Relaxed structures from a DFT study of a Si dangling bond (backed by two O and one Si) near the interface of SiO2 on Si(110)

They can include metastable forms and reference structures, such as a clean host or a free molecule. Learned potentials proposed many of the starting structures, and made any amorphous part.

A reaction's end (H8NO73Si152, net moment 1 μB), relaxed in r2SCAN:
234
Lattice="10.8886 0 0 0 11.5491 0 -0.1241 0.8352 31.0585" pbc="T T T"
Si 1.488 0.292 0.621
Si 7.912 2.132 0.635
Si 1.505 4.073 0.553
Si 2.85 6.019 0.691
Si 7.942 6.054 0.668
Si 1.423 7.872 0.664
Si 2.712 9.843 0.706
Si 6.609 0.184 0.835
Si 2.89 2.177 0.777
Si 8.055 9.904 0.818
Si 6.656 4.104 0.859
Si 6.674 8.012 0.871
Si 9.491 2.172 2.436
Si 0.014 4.088 2.444
Si 0 0.271 2.496
Si 9.509 6.014 2.462
Si 10.87 7.933 2.544
Si 9.529 9.883 2.626
Si 4.058 6.016 2.703
Si 3.979 9.858 2.695
Si 5.332 0.222 2.765
Si 4.038 2.179 2.794
Si 5.383 4.091 2.788
Si 5.368 7.97 2.784
Si 1.284 0.256 4.507
Si 8.174 2.17 4.451
Si 1.279 4.102 4.477
Si 8.177 6.018 4.465
Si 1.288 7.94 4.523
Si 6.808 0.245 4.574
Si 2.625 2.18 4.623
Si 6.826 4.096 4.597
Si 2.642 6.019 4.561
Si 6.819 7.947 4.603
Si 2.624 9.872 4.581
Si 8.171 9.874 4.56
Si 9.495 2.176 6.414
Si 10.842 4.105 6.425
Si 9.492 6.03 6.428
Si 5.419 0.256 6.477
Si 10.848 0.253 6.454
Si 4.055 2.185 6.491
Si 5.427 4.103 6.488
Si 4.055 6.025 6.456
Si 5.419 7.95 6.495
Si 10.848 7.946 6.463
Si 4.052 9.88 6.466
Si 9.502 9.877 6.489
Si 8.135 2.185 8.347
Si 1.339 4.113 8.344
Si 1.346 0.261 8.367
Si 6.776 0.262 8.392
Si 2.7 2.188 8.403
Si 6.779 4.112 8.401
Si 2.705 6.033 8.38
Si 8.132 6.038 8.36
Si 1.349 7.96 8.371
Si 6.773 7.963 8.418
Si 2.708 9.885 8.4
Si 8.133 9.885 8.4
Si 4.066 2.197 10.317
Si 9.518 2.194 10.259
Si -0.023 4.122 10.267
Si 5.422 4.119 10.318
Si 4.074 6.05 10.298
Si 9.515 6.054 10.269
Si -0.009 7.971 10.296
Si 5.428 7.972 10.348
Si 4.072 9.896 10.324
Si 9.524 9.895 10.297
Si -0.012 11.817 10.293
Si 5.423 11.819 10.313
Si 2.699 2.208 12.227
Si 8.162 2.203 12.183
Si 1.35 4.144 12.184
Si 6.808 4.136 12.215
Si 2.718 6.061 12.213
Si 8.163 6.063 12.2
Si 1.357 7.988 12.218
Si 8.174 9.905 12.223
Si 1.352 11.826 12.221
Si 6.809 11.825 12.21
Si 6.805 7.996 12.265
Si 2.719 9.906 12.255
Si 4.104 2.211 14.111
Si 9.556 2.217 14.076
Si 0.002 4.147 14.106
Si 5.442 4.139 14.128
Si 4.121 6.095 14.104
Si 9.532 6.082 14.111
Si -0.002 8 14.141
Si 5.45 11.849 14.127
Si 5.446 8.021 14.204
Si 4.074 9.936 14.203
Si 9.53 9.92 14.153
Si 0.008 11.841 14.154
Si 1.501 4.138 15.924
Si 8.251 2.235 16.008
Si 6.827 4.127 16.025
Si 2.758 6.094 15.998
Si 8.113 6.086 15.989
Si 8.107 9.939 16.036
Si 6.821 11.894 16.029
Si 2.819 2.201 16.062
Si 1.368 8.012 16.064
Si 1.358 11.891 16.089
Si 6.74 8.021 16.191
Si 2.716 9.949 16.154
Si 0.221 4.213 17.822
Si 9.558 5.964 17.795
Si 9.662 2.38 17.907
Si 4.072 6.012 17.926
Si 10.733 8.013 17.871
Si 9.461 10.03 17.919
Si 4.173 2.229 18.005
Si 5.512 4.156 17.973
Si 5.499 11.835 17.963
Si -0.006 11.884 18.028
Si 5.309 7.971 18.143
Si 4.039 10.022 18.13
O 8.648 2.835 19.142
H 3.282 2.234 19.207
O 8.717 5.6 19.201
O 1.041 4.34 19.274
O 3.164 5.933 19.31
O 6.473 11.716 19.305
O 6.439 4.244 19.352
O 8.583 10.079 19.367
O 0.901 11.673 19.399
O 3.205 10.375 19.539
O 6.076 7.675 19.612
Si 8.011 4.211 19.708
Si 0.517 7.959 20.066
Si 1.96 5.319 20.171
Si 7.444 10.858 20.241
Si 1.836 10.736 20.326
H 9.185 8.765 20.409
O 1.09 6.595 20.711
O 1.144 9.302 20.686
H 9.268 7.152 20.853
N 9.758 8.048 20.885
Si 6.064 8.199 21.131
O 6.712 9.688 21.099
O 8.278 4.174 21.282
O 8.111 11.877 21.303
O 2.497 4.536 21.463
O 4.589 8.291 21.801
O 1.961 11.467 21.75
H 9.859 8.338 21.858
O 6.907 7.193 22.124
O 3.09 2.112 22.368
O 4.947 3.982 22.36
Si 3.349 3.7 22.523
Si 7.703 0.828 22.789
O 6.597 1.997 22.771
Si 8.703 4.585 22.76
O 9.109 6.167 22.861
Si 2.082 0.993 22.95
O 9.96 3.727 23.26
O 0.7 1.698 23.419
Si 6.061 3.387 23.388
Si 7.971 7.224 23.367
Si 4.402 8.364 23.414
O 8.369 8.809 23.494
O 9.025 1.283 23.567
O 7.348 4.344 23.628
O 7.025 11.151 23.561
O 3.166 9.303 23.8
Si 10.208 2.292 23.981
O 4.082 6.876 23.989
O 2.919 4.06 24.05
O 5.79 8.93 24.056
Si 7.2 9.714 24.226
O 2.673 11.793 24.261
O 0.754 10.109 24.64
O 5.309 3.231 24.822
Si 2.355 10.294 24.797
O 7.724 6.802 24.916
H 0.286 9.373 25.041
Si 3.872 3.785 25.346
Si 3.574 6.686 25.526
O 10.12 2.523 25.585
O 1.964 6.911 25.622
O 7.58 9.934 25.776
O 10.245 7.137 25.9
O 9.05 4.857 26.137
O 4.001 5.226 26.082
Si 8.774 6.448 26.118
O 3.222 2.675 26.3
O 2.832 10.035 26.324
H 6.646 12.253 26.31
O 4.316 7.844 26.358
Si 0.768 7.002 26.707
Si 9.444 3.413 26.763
Si 6.745 10.885 26.816
O 5.286 10.252 26.972
Si 4.039 9.264 27.087
O 8.105 2.768 27.411
O 8.136 7.028 27.471
O 1.345 1.29 27.573
O 0.98 8.295 27.637
Si 2.621 2.263 27.734
O 0.829 5.737 27.677
O 10.452 3.558 28.019
O 7.458 10.854 28.26
O 9.844 12.003 28.354
O 2.155 3.617 28.496
O 9.67 9.404 28.495
O 3.717 1.462 28.616
Si 0.77 4.442 28.626
O 3.83 8.867 28.64
O 7.357 4.926 28.696
O 5.899 2.817 28.845
Si 7.423 3.327 28.778
Si 7.391 6.523 28.812
Si 0.346 9.155 28.842
Si 0.524 12.1 28.753
O 5.881 7.114 28.86
O 1.099 10.589 28.899
Si 8.919 10.782 28.904
Si 4.737 7.961 29.646
Si 4.78 2.031 29.697
O 8.277 2.884 30.092
O 8.269 6.95 30.111
O 0.663 1.306 30.177
O 0.538 4.85 30.168
O 0.485 8.466 30.29
O 3.74 6.958 30.432
O 5.51 0.865 30.543
O 8.851 10.851 30.507
H 3.523 10.683 30.617
O 3.979 3.01 30.701
O 5.5 8.963 30.65
H 5.584 5.006 30.775

A reaction's end (H8NO73Si152, net moment 1 μB), relaxed in r2SCAN:
234
Lattice="10.8886 0 0 0 11.5491 0 -0.1241 0.8352 31.0585" pbc="T T T"
Si 1.518 4.103 0.528
Si 1.493 0.313 0.61
Si 7.922 2.155 0.62
Si 7.96 6.079 0.628
Si 2.866 6.047 0.676
Si 1.433 7.896 0.67
Si 2.72 9.867 0.694
Si 6.625 0.205 0.828
Si 2.898 2.2 0.754
Si 6.671 4.131 0.839
Si 8.066 9.922 0.81
Si 6.686 8.031 0.853
Si 9.503 2.202 2.423
Si 0.03 4.118 2.428
Si 9.52 6.042 2.439
Si 0.013 0.3 2.49
Si -0.005 7.96 2.548
Si 9.543 9.91 2.618
Si 4.072 6.042 2.692
Si 3.993 9.884 2.681
Si 5.343 0.252 2.756
Si 4.048 2.209 2.776
Si 5.4 4.12 2.773
Si 5.382 7.994 2.769
Si 8.187 2.2 4.44
Si 8.19 6.046 4.447
Si 1.297 0.286 4.499
Si 1.29 4.131 4.466
Si 2.656 6.047 4.55
Si 1.301 7.968 4.523
Si 6.819 0.276 4.566
Si 2.639 2.21 4.609
Si 6.838 4.124 4.586
Si 6.832 7.974 4.589
Si 2.639 9.901 4.569
Si 8.182 9.905 4.55
Si 10.86 0.281 6.445
Si 9.504 2.202 6.407
Si 10.853 4.133 6.417
Si 4.064 6.049 6.449
Si 9.501 6.057 6.417
Si 5.43 0.284 6.469
Si 4.062 2.211 6.482
Si 5.438 4.13 6.478
Si 5.43 7.976 6.481
Si 10.859 7.975 6.46
Si 4.062 9.905 6.456
Si 9.511 9.904 6.482
Si 8.143 2.208 8.342
Si 1.344 4.134 8.343
Si 8.139 6.061 8.35
Si 1.353 0.283 8.364
Si 6.78 0.284 8.393
Si 2.708 2.211 8.396
Si 6.785 4.133 8.397
Si 2.713 6.056 8.375
Si 1.354 7.981 8.372
Si 6.777 7.982 8.41
Si 2.715 9.907 8.39
Si 8.138 9.907 8.392
Si -0.013 0.284 10.287
Si 5.425 0.286 10.316
Si 4.064 2.212 10.318
Si 9.516 2.21 10.261
Si -0.018 4.142 10.269
Si 5.428 4.136 10.317
Si 4.069 6.061 10.302
Si 9.512 6.068 10.268
Si -0.007 7.987 10.298
Si 5.428 7.987 10.34
Si 4.067 9.909 10.326
Si 9.517 9.908 10.3
Si 2.69 2.213 12.225
Si 8.159 2.211 12.187
Si 1.341 4.147 12.2
Si 6.804 4.141 12.224
Si 2.71 6.067 12.219
Si 8.159 6.071 12.2
Si 1.347 7.99 12.234
Si 8.167 9.912 12.227
Si 1.34 11.831 12.22
Si 6.803 11.833 12.222
Si 6.797 7.998 12.264
Si 2.709 9.916 12.254
Si 4.078 2.209 14.121
Si 9.533 2.208 14.094
Si -0.018 4.141 14.122
Si 5.428 4.13 14.133
Si 4.101 6.084 14.12
Si 9.509 6.071 14.124
Si 5.44 11.851 14.141
Si -0.006 7.988 14.166
Si 5.431 8.017 14.198
Si 4.066 9.933 14.193
Si 9.514 9.905 14.159
Si -0.01 11.83 14.15
Si 8.225 2.213 16.028
Si 1.436 4.144 15.974
Si 6.793 4.1 16.043
Si 2.739 6.075 16.019
Si 8.07 6.063 15.986
Si 2.763 2.204 16.055
Si 1.359 7.996 16.095
Si 2.712 9.928 16.145
Si 8.105 9.914 16.051
Si 1.355 11.868 16.076
Si 6.803 11.864 16.061
Si 6.718 8.001 16.184
Si 9.645 2.359 17.931
Si 0.137 4.279 17.879
Si 9.382 6.033 17.898
Si 9.466 10.03 17.939
Si 4.109 2.19 17.994
Si 5.467 4.096 17.997
Si 4.054 5.982 17.959
Si 10.788 8.031 17.961
Si 5.454 11.811 17.993
Si 0.007 11.879 18.014
Si 4.009 9.975 18.149
Si 5.302 7.938 18.151
H 8.837 7.499 18.278
H 3.215 2.203 19.192
O 8.603 2.662 19.181
O 0.992 4.378 19.3
O 8.66 5.384 19.253
O 3.129 5.929 19.319
O 8.56 10.208 19.324
O 6.394 11.746 19.349
O 6.381 4.071 19.377
O 0.905 11.665 19.382
O 3.143 10.284 19.534
O 6.097 7.647 19.589
Si 7.948 4.025 19.77
Si 1.926 5.345 20.212
Si 7.421 10.893 20.248
Si 0.32 7.936 20.265
Si 1.784 10.689 20.335
H 9.096 7.117 20.688
H 9.117 8.765 20.698
O 1.032 9.311 20.718
O 1.08 6.601 20.78
N 9.643 7.934 20.931
Si 6.125 8.174 21.114
O 6.703 9.686 21.059
O 8.186 3.997 21.345
O 8.061 11.9 21.333
O 2.505 4.52 21.461
O 1.98 11.456 21.73
O 4.649 8.216 21.792
O 7.01 7.194 22.076
O 3.062 2.107 22.388
O 4.942 3.956 22.399
Si 3.339 3.691 22.541
Si 7.666 0.788 22.842
Si 8.682 4.498 22.785
O 9.162 6.043 22.833
O 6.555 1.951 22.856
Si 2.081 0.957 22.953
O 9.945 3.627 23.254
Si 8.149 7.245 23.256
O 0.683 1.61 23.444
Si 6.046 3.361 23.442
Si 4.455 8.307 23.401
O 8.432 8.842 23.476
O 8.995 1.207 23.635
O 6.984 11.097 23.582
O 7.347 4.292 23.694
O 3.216 9.258 23.764
Si 10.195 2.215 24.002
O 4.108 6.833 23.998
O 2.899 4.064 24.064
O 5.829 8.862 24.06
Si 7.231 9.658 24.229
O 2.702 11.754 24.25
H 0.371 9.192 24.526
O 0.787 10.055 24.581
Si 2.384 10.242 24.747
O 7.836 6.825 24.821
O 5.281 3.228 24.871
Si 3.842 3.789 25.365
Si 3.596 6.686 25.534
O 10.134 2.493 25.605
O 1.995 6.965 25.623
O 7.595 9.89 25.786
O 10.285 7.143 25.911
O 9.085 4.86 26.119
O 3.971 5.223 26.116
Si 8.808 6.455 26.063
O 3.18 2.679 26.313
O 2.837 9.996 26.288
H 6.709 12.242 26.291
O 4.362 7.833 26.364
Si 0.801 7.015 26.71
Si 9.461 3.418 26.75
Si 6.765 10.87 26.793
O 5.284 10.282 26.941
Si 4.058 9.266 27.057
O 8.114 2.786 27.403
O 8.128 7.015 27.415
O 1.341 1.277 27.591
O 0.893 5.715 27.64
Si 2.613 2.253 27.749
O 1.005 8.266 27.699
O 10.456 3.571 28.022
O 7.449 10.832 28.259
O 9.835 11.995 28.349
O 2.151 3.591 28.545
O 9.668 9.39 28.501
O 3.723 1.458 28.624
Si 0.782 4.449 28.615
O 3.851 8.894 28.622
O 7.356 4.94 28.707
O 5.912 2.821 28.841
Si 7.433 3.342 28.765
Si 7.406 6.539 28.772
Si 0.509 12.093 28.76
O 5.9 7.138 28.853
Si 0.341 9.149 28.859
O 1.088 10.587 28.929
Si 8.911 10.77 28.892
Si 4.753 7.99 29.624
Si 4.793 2.037 29.688
O 8.287 2.9 30.084
O 8.287 6.974 30.076
O 0.637 1.308 30.185
O 0.543 4.89 30.154
O 0.46 8.483 30.325
O 3.756 6.991 30.424
O 5.522 0.876 30.545
O 8.853 10.857 30.499
O 5.509 8.991 30.642
H 3.533 10.703 30.607
O 4.003 3.021 30.701
H 5.584 5.027 30.769

A reaction's end (H8NO73Si152, net moment 1 μB), relaxed in r2SCAN:
234
Lattice="10.8886 0 0 0 11.5491 0 -0.1241 0.8352 31.0585" pbc="T T T"
Si 1.488 0.292 0.621
Si 7.912 2.132 0.635
Si 1.504 4.073 0.553
Si 2.85 6.019 0.691
Si 7.941 6.054 0.668
Si 1.423 7.872 0.664
Si 2.711 9.843 0.706
Si 6.609 0.184 0.835
Si 2.89 2.177 0.778
Si 8.054 9.904 0.818
Si 6.656 4.104 0.859
Si 6.673 8.012 0.871
Si 9.491 2.172 2.436
Si 0.014 4.088 2.445
Si 0 0.271 2.496
Si 9.509 6.014 2.462
Si 10.87 7.933 2.544
Si 9.529 9.883 2.626
Si 4.057 6.016 2.703
Si 3.979 9.858 2.695
Si 5.332 0.222 2.765
Si 4.038 2.179 2.794
Si 5.383 4.091 2.788
Si 5.367 7.97 2.784
Si 1.284 0.256 4.506
Si 8.174 2.169 4.451
Si 1.279 4.101 4.477
Si 8.176 6.017 4.465
Si 1.288 7.94 4.523
Si 6.808 0.245 4.574
Si 2.625 2.18 4.623
Si 6.826 4.095 4.597
Si 2.642 6.019 4.561
Si 6.819 7.946 4.603
Si 2.624 9.872 4.581
Si 8.171 9.874 4.56
Si 9.495 2.176 6.414
Si 10.842 4.105 6.425
Si 9.492 6.03 6.428
Si 5.418 0.256 6.477
Si 10.848 0.253 6.454
Si 4.055 2.185 6.491
Si 5.427 4.103 6.488
Si 4.055 6.025 6.456
Si 5.419 7.95 6.495
Si 10.848 7.946 6.463
Si 4.052 9.88 6.466
Si 9.502 9.877 6.489
Si 8.135 2.185 8.347
Si 1.339 4.113 8.344
Si 1.346 0.261 8.367
Si 6.776 0.262 8.392
Si 2.7 2.188 8.403
Si 6.78 4.112 8.401
Si 2.705 6.033 8.38
Si 8.132 6.038 8.36
Si 1.349 7.96 8.371
Si 6.773 7.963 8.418
Si 2.708 9.885 8.4
Si 8.133 9.885 8.4
Si 4.066 2.197 10.317
Si 9.518 2.194 10.258
Si -0.023 4.122 10.267
Si 5.422 4.118 10.318
Si 4.074 6.049 10.297
Si 9.515 6.053 10.269
Si -0.009 7.971 10.296
Si 5.428 7.972 10.348
Si 4.072 9.895 10.324
Si 9.524 9.894 10.297
Si -0.012 11.816 10.293
Si 5.423 11.819 10.313
Si 2.699 2.208 12.226
Si 8.162 2.203 12.183
Si 1.35 4.144 12.184
Si 6.808 4.136 12.215
Si 2.718 6.061 12.212
Si 8.163 6.063 12.2
Si 1.357 7.987 12.218
Si 8.174 9.905 12.223
Si 1.352 11.826 12.221
Si 6.809 11.825 12.21
Si 6.805 7.996 12.264
Si 2.719 9.905 12.255
Si 4.104 2.21 14.11
Si 9.556 2.217 14.076
Si 0.002 4.147 14.106
Si 5.442 4.139 14.128
Si 4.121 6.095 14.103
Si 9.532 6.082 14.11
Si -0.002 8 14.141
Si 5.45 11.849 14.127
Si 5.446 8.021 14.204
Si 4.074 9.935 14.202
Si 9.53 9.92 14.153
Si 0.008 11.841 14.154
Si 1.501 4.138 15.924
Si 8.251 2.235 16.008
Si 6.828 4.127 16.024
Si 2.758 6.094 15.998
Si 8.113 6.086 15.988
Si 8.107 9.939 16.036
Si 6.821 11.894 16.029
Si 2.819 2.201 16.062
Si 1.368 8.012 16.063
Si 1.358 11.891 16.089
Si 6.74 8.021 16.191
Si 2.716 9.949 16.154
Si 0.222 4.213 17.822
Si 9.559 5.964 17.794
Si 9.662 2.38 17.907
Si 4.073 6.012 17.925
Si 10.733 8.013 17.871
Si 9.461 10.03 17.919
Si 4.174 2.228 18.005
Si 5.512 4.156 17.972
Si 5.499 11.835 17.963
Si -0.006 11.884 18.028
Si 5.309 7.971 18.143
Si 4.039 10.022 18.13
O 8.649 2.836 19.142
H 3.283 2.234 19.207
O 8.717 5.601 19.201
O 1.041 4.34 19.274
O 3.166 5.932 19.309
O 6.474 11.716 19.304
O 6.439 4.245 19.351
O 8.583 10.078 19.368
O 0.901 11.673 19.4
O 3.204 10.375 19.539
O 6.075 7.674 19.612
Si 8.01 4.212 19.707
Si 0.518 7.96 20.066
Si 1.961 5.319 20.171
Si 7.444 10.857 20.241
Si 1.835 10.736 20.326
H 9.186 8.764 20.41
O 1.092 6.595 20.711
O 1.143 9.303 20.686
H 9.268 7.15 20.847
N 9.758 8.045 20.884
Si 6.064 8.198 21.131
O 6.711 9.687 21.099
O 8.276 4.175 21.282
O 8.111 11.877 21.303
O 2.498 4.535 21.462
O 4.589 8.29 21.801
O 1.962 11.468 21.75
H 9.859 8.33 21.858
O 6.906 7.193 22.124
O 3.091 2.112 22.369
O 4.948 3.982 22.36
Si 3.35 3.7 22.523
Si 7.704 0.828 22.789
O 6.598 1.997 22.772
Si 8.703 4.585 22.76
O 9.109 6.167 22.862
Si 2.083 0.993 22.951
O 9.96 3.727 23.258
O 0.701 1.699 23.42
Si 6.061 3.387 23.388
Si 7.971 7.224 23.367
Si 4.402 8.364 23.414
O 8.368 8.809 23.494
O 9.026 1.282 23.566
O 7.349 4.343 23.628
O 7.025 11.151 23.561
O 3.166 9.302 23.799
Si 10.208 2.292 23.981
O 4.082 6.876 23.989
O 2.92 4.061 24.05
O 5.79 8.93 24.055
Si 7.199 9.714 24.226
O 2.674 11.792 24.261
O 0.754 10.11 24.64
O 5.309 3.231 24.822
Si 2.355 10.294 24.797
O 7.723 6.802 24.916
H 0.283 9.38 25.046
Si 3.872 3.785 25.346
Si 3.574 6.685 25.526
O 10.12 2.524 25.585
O 1.965 6.911 25.623
O 7.579 9.933 25.776
O 10.245 7.137 25.9
O 9.05 4.857 26.137
O 4.002 5.226 26.082
Si 8.774 6.448 26.118
O 3.221 2.676 26.299
O 2.831 10.034 26.324
H 6.647 12.253 26.31
O 4.317 7.844 26.358
Si 0.768 7.002 26.707
Si 9.444 3.413 26.762
Si 6.745 10.885 26.816
O 5.285 10.254 26.972
Si 4.039 9.264 27.087
O 8.105 2.768 27.411
O 8.136 7.028 27.471
O 1.344 1.291 27.574
O 0.98 8.296 27.637
Si 2.621 2.263 27.734
O 0.828 5.737 27.678
O 10.452 3.558 28.019
O 7.458 10.853 28.26
O 9.844 12.003 28.354
O 2.155 3.618 28.495
O 9.67 9.404 28.495
O 3.717 1.462 28.616
Si 0.769 4.442 28.626
O 3.83 8.867 28.64
O 7.358 4.926 28.697
O 5.899 2.817 28.845
Si 7.423 3.327 28.779
Si 7.391 6.523 28.812
Si 0.347 9.155 28.842
Si 0.523 12.1 28.753
O 5.881 7.114 28.86
O 1.099 10.59 28.9
Si 8.919 10.782 28.904
Si 4.737 7.961 29.646
Si 4.78 2.031 29.697
O 8.276 2.884 30.092
O 8.269 6.95 30.112
O 0.663 1.306 30.177
O 0.538 4.849 30.168
O 0.485 8.466 30.29
O 3.739 6.958 30.432
O 5.509 0.865 30.543
O 8.85 10.851 30.507
H 3.523 10.683 30.617
O 3.979 3.011 30.701
O 5.5 8.963 30.651
H 5.584 5.006 30.775

A reaction's end (H8NO73Si152, net moment 1 μB), relaxed in r2SCAN:
234
Lattice="10.8886 0 0 0 11.5491 0 -0.1241 0.8352 31.0585" pbc="T T T"
Si 1.516 4.093 0.531
Si 1.499 0.311 0.611
Si 7.925 2.151 0.624
Si 7.959 6.077 0.635
Si 2.862 6.04 0.68
Si 1.434 7.893 0.665
Si 2.722 9.864 0.696
Si 6.625 0.203 0.831
Si 2.902 2.197 0.762
Si 6.673 4.127 0.842
Si 8.067 9.92 0.808
Si 6.685 8.029 0.853
Si 9.504 2.195 2.427
Si 0.028 4.111 2.431
Si 9.52 6.037 2.443
Si 0.014 0.293 2.49
Si -0.004 7.955 2.545
Si 9.543 9.904 2.618
Si 4.071 6.037 2.694
Si 3.993 9.88 2.684
Si 5.345 0.246 2.76
Si 4.051 2.204 2.782
Si 5.4 4.115 2.776
Si 5.382 7.99 2.771
Si 8.186 2.192 4.443
Si 8.19 6.04 4.45
Si 1.297 0.279 4.5
Si 1.29 4.124 4.467
Si 1.301 7.961 4.523
Si 6.819 0.268 4.57
Si 2.638 2.203 4.611
Si 6.838 4.118 4.589
Si 2.656 6.04 4.552
Si 6.831 7.968 4.592
Si 2.639 9.894 4.572
Si 8.183 9.897 4.552
Si 10.859 0.273 6.448
Si 9.503 2.194 6.41
Si 10.853 4.125 6.417
Si 9.5 6.049 6.419
Si 5.429 0.275 6.472
Si 4.062 2.202 6.484
Si 5.437 4.121 6.48
Si 4.063 6.041 6.452
Si 5.429 7.968 6.484
Si 10.859 7.967 6.461
Si 4.061 9.897 6.461
Si 9.51 9.896 6.483
Si 8.142 2.198 8.345
Si 1.343 4.124 8.344
Si 1.351 0.273 8.368
Si 6.78 0.274 8.395
Si 2.707 2.201 8.398
Si 6.784 4.123 8.4
Si 2.711 6.045 8.377
Si 8.138 6.051 8.352
Si 1.353 7.97 8.375
Si 6.776 7.973 8.413
Si 2.713 9.897 8.395
Si 8.138 9.897 8.393
Si 4.063 2.2 10.319
Si 9.513 2.197 10.267
Si -0.02 4.128 10.269
Si 5.426 4.125 10.319
Si 4.068 6.05 10.305
Si 9.51 6.055 10.27
Si -0.008 7.974 10.3
Si 5.427 7.976 10.343
Si 4.066 9.898 10.331
Si 9.518 9.895 10.299
Si -0.013 11.821 10.293
Si 5.423 11.824 10.317
Si 2.69 2.2 12.227
Si 8.153 2.196 12.194
Si 1.34 4.134 12.197
Si 6.799 4.128 12.227
Si 2.708 6.055 12.221
Si 8.155 6.057 12.2
Si 1.347 7.979 12.237
Si 8.167 9.899 12.224
Si 1.341 11.817 12.228
Si 6.798 11.814 12.225
Si 6.795 7.986 12.268
Si 2.711 9.901 12.263
Si 4.084 2.187 14.117
Si 9.532 2.193 14.098
Si -0.018 4.128 14.117
Si 5.426 4.117 14.14
Si 4.096 6.071 14.126
Si 9.51 6.065 14.119
Si 5.435 11.825 14.144
Si -0.009 7.98 14.167
Si 5.432 7.997 14.206
Si 4.054 9.908 14.215
Si 9.51 9.894 14.156
Si -0.009 11.817 14.159
Si 1.468 4.114 15.943
Si 8.225 2.201 16.034
Si 6.804 4.097 16.042
Si 2.726 6.074 16.019
Si 8.094 6.055 15.997
Si 8.095 9.908 16.043
Si 2.779 2.174 16.053
Si 1.313 7.977 16.124
Si 1.341 11.853 16.099
Si 6.798 11.857 16.06
Si 6.723 7.99 16.191
Si 2.688 9.901 16.168
Si 0.192 4.191 17.849
Si 9.532 5.947 17.816
Si 9.649 2.336 17.938
Si 9.437 9.981 17.94
Si 4.122 2.196 17.997
Si 5.473 4.115 17.987
Si 4.046 5.986 17.954
Si 10.725 7.976 17.988
Si -0.024 11.832 18.039
Si 5.453 11.812 17.993
Si 5.304 7.937 18.16
Si 4.008 9.975 18.158
H 3.223 2.206 19.19
O 8.627 2.774 19.165
O 8.637 5.524 19.159
O 1.029 4.317 19.28
O 3.129 5.921 19.319
O 8.514 10.164 19.311
O 6.394 4.148 19.363
O 0.881 11.612 19.4
O 6.39 11.753 19.352
O 3.156 10.294 19.549
O 6.11 7.648 19.593
Si 7.968 4.149 19.724
Si 1.927 5.312 20.199
Si 7.406 10.881 20.246
Si 0.339 7.92 20.258
Si 1.791 10.665 20.355
H 9.084 7.168 20.667
O 1.052 6.549 20.76
H 9.167 8.812 20.757
O 1.084 9.267 20.751
N 9.665 7.952 20.941
Si 6.127 8.171 21.122
O 6.676 9.695 21.073
O 8.229 4.151 21.293
O 8.081 11.882 21.317
O 2.507 4.502 21.456
O 1.971 11.45 21.744
O 4.648 8.197 21.793
O 7.026 7.205 22.084
O 3.085 2.094 22.384
O 4.952 3.959 22.377
Si 3.353 3.68 22.533
Si 7.687 0.796 22.82
O 6.601 1.982 22.807
Si 8.704 4.546 22.769
O 9.193 6.085 22.884
Si 2.092 0.958 22.96
O 9.944 3.631 23.215
Si 8.153 7.272 23.278
H 0.544 7.599 23.26
O 0.703 1.633 23.447
Si 6.068 3.376 23.412
Si 4.45 8.31 23.401
O 8.424 8.873 23.481
O 9.021 1.202 23.61
O 6.979 11.128 23.576
O 7.359 4.319 23.657
O 3.205 9.257 23.753
Si 10.202 2.23 23.983
O 4.115 6.837 24.003
O 2.922 4.055 24.058
O 5.818 8.89 24.055
H 0.436 9.219 24.242
Si 7.219 9.688 24.229
O 2.714 11.758 24.258
O 0.791 10.032 24.619
Si 2.388 10.243 24.749
O 5.31 3.227 24.845
O 7.822 6.856 24.839
Si 3.872 3.783 25.354
Si 3.606 6.681 25.54
O 10.125 2.514 25.583
O 2.005 6.946 25.633
O 7.58 9.922 25.785
O 10.282 7.134 25.918
O 9.058 4.865 26.115
O 3.999 5.216 26.108
Si 8.801 6.464 26.071
H 6.667 0.709 26.308
O 3.217 2.673 26.308
O 2.852 10.004 26.287
O 4.368 7.833 26.368
Si 9.456 3.428 26.741
Si 0.802 7.026 26.71
Si 6.754 10.887 26.807
O 5.288 10.274 26.982
Si 4.058 9.261 27.068
O 8.12 2.784 27.406
O 8.127 7.023 27.427
O 1.352 1.287 27.582
Si 2.627 2.261 27.74
O 0.889 5.74 27.664
O 1.011 8.287 27.685
O 10.463 3.581 28.004
O 7.459 10.86 28.262
O 9.847 12.01 28.353
O 2.16 3.604 28.522
O 9.674 9.405 28.501
O 3.726 1.464 28.626
Si 0.786 4.455 28.61
O 3.838 8.877 28.629
O 7.365 4.938 28.712
O 5.918 2.822 28.847
Si 7.44 3.34 28.769
Si 7.407 6.537 28.78
Si 0.523 12.104 28.756
O 5.898 7.129 28.861
Si 0.349 9.161 28.852
O 1.099 10.597 28.928
Si 8.922 10.786 28.893
Si 4.749 7.979 29.63
Si 4.795 2.04 29.692
O 8.293 2.896 30.088
O 8.287 6.973 30.084
O 0.656 1.319 30.181
O 0.545 4.869 30.156
O 0.468 8.488 30.315
O 3.758 6.978 30.433
O 8.86 10.866 30.502
O 5.519 0.877 30.55
O 5.505 8.985 30.644
H 3.538 10.7 30.611
O 4.003 3.025 30.704
H 5.588 5.023 30.772
